Relaxed structures: In0.4375Ga0.5625As0.625P0.375/In0.0625Al0.3125Ga0.625P on GaAs(001)

Each layer is strained to the substrate's lattice, and an alloy is one quasirandom cell.

A superlattice of the two layers (Al8As13Ga27In13P35), relaxed in r2SCAN:
96
Lattice="7.9917 0 0 0 7.9917 0 0 0 33.5085" pbc="T T T"
In 4.024 0.029 0.779
In 7.961 0.037 0.753
Ga 3.999 3.947 0.762
In 0.002 3.96 0.771
P 2.102 3.899 2.199
P 5.893 3.91 2.186
P 6.007 0.1 2.324
As 1.983 0.093 2.365
Ga 6.004 2.049 3.646
Ga 1.988 2.098 3.732
In 1.998 5.897 3.745
In 5.99 5.961 3.676
P 7.956 2.131 5.02
As 4.035 2.027 5.128
P 7.965 5.873 5.224
As 4.018 5.989 5.339
In 7.965 0.056 6.52
Ga 4.023 0.065 6.61
Ga 7.916 3.948 6.558
Ga 4.064 3.95 6.646
As 1.98 3.902 7.918
As 2.083 0.105 8.036
P 6.003 3.973 8.012
As 5.908 0.002 8.132
Ga 5.968 2.078 9.433
Ga 2.035 2.047 9.466
Ga 5.956 5.89 9.453
In 2.031 5.958 9.497
As 7.987 2.025 10.773
As 4.013 2.124 10.909
As 7.877 5.97 10.923
As 4.104 5.855 11.063
In 7.92 0.062 12.434
In 4.065 0.05 12.468
In 7.981 3.934 12.505
Ga 4.02 3.924 12.565
P 2.077 3.891 13.947
As 1.979 0.092 13.996
P 5.925 3.875 13.983
P 6.012 0.118 14.057
Ga 1.962 2.048 15.435
Ga 6.031 2.016 15.442
In 1.971 5.936 15.434
In 6.024 5.977 15.405
P 0.002 2.022 16.82
As 3.995 2 16.829
As 4.006 5.997 16.998
P 7.985 5.978 16.987
Al 0.005 0.033 18.21
Ga 7.986 3.963 18.238
Ga 3.993 0.045 18.308
Ga 3.999 3.955 18.288
P 1.975 0.025 19.591
P 6.015 0.028 19.578
P 1.999 3.974 19.569
P 5.991 3.97 19.569
Al 2.004 2.016 20.908
Ga 5.989 2.012 20.913
Al 2.006 5.979 20.866
Ga 5.987 5.981 20.864
P 0.001 5.898 22.148
P 3.996 1.997 22.243
P 0.002 2.095 22.182
P 3.997 5.996 22.214
Ga 3.999 4.002 23.557
Al 7.988 4.004 23.564
In 0.001 7.984 23.571
Al 4 7.988 23.564
P 2 4 24.886
P 5.991 4 24.89
P 2.1 7.99 24.969
P 5.897 7.99 24.971
Ga 2.015 2.015 26.24
Ga 5.977 2.016 26.241
Ga 2.015 5.978 26.239
Ga 5.976 5.978 26.24
P -0.001 1.993 27.549
P -0.001 5.999 27.54
P 3.996 2.016 27.57
P 3.996 5.976 27.561
Ga 0.001 4.002 28.848
Ga 3.992 4.003 28.877
Al 0.001 7.985 28.882
Ga 3.996 7.986 28.854
P 1.993 4.006 30.177
P 5.995 4.005 30.16
P 2.019 7.979 30.195
P 5.972 7.978 30.189
Al 2.015 2.01 31.469
Ga 5.972 2.016 31.464
Al 2.015 5.978 31.519
Ga 5.97 5.969 31.515
P 7.987 2.002 32.702
P 3.996 2.084 32.801
P 7.988 5.99 32.779
P 3.995 5.894 32.879
